Relaxed crystal structures

Ag2HgSnS4 (I-42m), relaxed in HSE06:
{"group": "I-42m", "cell": {"a": 5.756, "c": 12.033}, "sites": [["Ag", "4d", 0, 0.5, 0.25], ["Hg", "2a", 0, 0, 0], ["Sn", "2b", 0, 0, 0.5], ["S", "8i", 0.2624, 0.2624, 0.1202]]}

Rb2HgSnS4 (C2), relaxed in HSE06:
{"group": "C2", "cell": {"a": 10.368, "b": 8.724, "c": 7.297, "beta": 131.83}, "sites": [["Rb", "2a", 0, 0, 0], ["Rb", "2b", 0, 0.1777, 0.5], ["Hg", "2a", 0, 0.4926, 0], ["Sn", "2b", 0, 0.6817, 0.5], ["S", "4c", 0.1523, 0.5141, 0.4283], ["S", "4c", 0.2138, 0.8097, 0.8766]]}

Rb2HgSnS4 (I-4), no spin, relaxed in HSE06:
{"group": "I-4", "cell": {"a": 7.491, "c": 8.859}, "sites": [["Rb", "2a", 0, 0, 0], ["Rb", "2c", 0, 0.5, 0.25], ["Hg", "2b", 0, 0, 0.5], ["Sn", "2d", 0, 0.5, 0.75], ["S", "8g", 0.1579, 0.2733, 0.6123]]}

Li2MgSnS4 (I-4), relaxed in HSE06:
{"group": "I-4", "cell": {"a": 5.683, "c": 11.058}, "sites": [["Li", "2a", 0, 0, 0], ["Li", "2c", 0, 0.5, 0.25], ["Mg", "2b", 0, 0, 0.5], ["Sn", "2d", 0, 0.5, 0.75], ["S", "8g", 0.2432, 0.2549, 0.8747]]}

K2MgSnS4 (I-4), relaxed in HSE06:
{"group": "I-4", "cell": {"a": 7.152, "c": 8.95}, "sites": [["K", "2a", 0, 0, 0], ["K", "2c", 0, 0.5, 0.25], ["Mg", "2b", 0, 0, 0.5], ["Sn", "2d", 0, 0.5, 0.75], ["S", "8g", 0.1648, 0.2645, 0.6124]]}

SrAu2SnS4 (I222), relaxed in HSE06:
{"group": "I222", "cell": {"a": 6.519, "b": 7.66, "c": 8.567}, "sites": [["Sr", "2a", 0, 0, 0], ["Au", "4h", 0.5, 0.3009, 0], ["Sn", "2d", 0, 0.5, 0], ["S", "8k", 0.2093, 0.3054, 0.8442]]}

Na2BaSnS4 (I-42m), relaxed in HSE06:
{"group": "I-42m", "cell": {"a": 7.276, "c": 8.074}, "sites": [["Na", "4d", 0, 0.5, 0.25], ["Ba", "2a", 0, 0, 0], ["Sn", "2b", 0, 0, 0.5], ["S", "8i", 0.1915, 0.1915, 0.3314]]}

Ag2MgSnS4 (I-42m), relaxed in HSE06:
{"group": "I-42m", "cell": {"a": 5.667, "c": 11.987}, "sites": [["Ag", "4d", 0, 0.5, 0.25], ["Mg", "2a", 0, 0, 0], ["Sn", "2b", 0, 0, 0.5], ["S", "8i", 0.2547, 0.2547, 0.1163]]}
